Relaxed crystal structures

TiBe6 (I4/mmm), relaxed in r2SCAN:
{"group": "I4/mmm", "cell": {"a": 5.504, "c": 4.251}, "sites": [["Ti", "2a", 0, 0, 0], ["Be", "4d", 0, 0.5, 0.25], ["Be", "8h", 0.3064, 0.3064, 0]]}
